Relaxed structures: Pm-3m HoRh(110) on F-43m GaSb(110)

3 cells of HoRh(110) on 2 of GaSb(110), with [1-11] along [001]; the film is strained by +4.5% and +4.5% in the plane and −4.8% along its normal. The learned potential PET-MAD placed the film on the substrate, for up to three pairs of terminations. DFT then relaxed up to 6 Å on each side of the interface, with the rest of the substrate held and the rest of the film rigid, and the same atoms of each slab alone.

The strained slab of Pm-3m HoRh(110) alone (15 Ho and 15 Rh atoms), relaxed in r2SCAN+rVV10:
30
Lattice="0 6.1097 0 -8.6404 0 0 0 0 22.4" pbc="T T F"
Ho -4.666 1.695 6.66
Ho -7.546 3.732 6.66
Ho -1.786 5.768 6.66
Rh -7.547 0.675 6.888
Rh -1.787 2.711 6.888
Rh -4.667 4.748 6.888
Rh -3.227 0.676 8.886
Ho -0.346 1.694 8.949
Rh -6.107 2.713 8.886
Ho -3.226 3.731 8.949
Rh -0.346 4.749 8.886
Ho -6.106 5.767 8.949
Rh -7.547 0.675 11.196
Ho -4.667 1.694 11.196
Rh -1.787 2.712 11.196
Ho -7.547 3.73 11.196
Rh -4.667 4.749 11.196
Ho -1.787 5.767 11.196
Ho -0.345 1.692 13.507
Ho -3.225 3.729 13.507
Ho -6.105 5.766 13.507
Rh -3.228 0.675 13.595
Rh -6.108 2.711 13.595
Rh -0.348 4.748 13.595
Rh -7.547 0.671 15.627
Rh -1.787 2.708 15.627
Rh -4.667 4.745 15.627
Ho -4.665 1.698 15.854
Ho -7.545 3.734 15.854
Ho -1.785 5.771 15.854
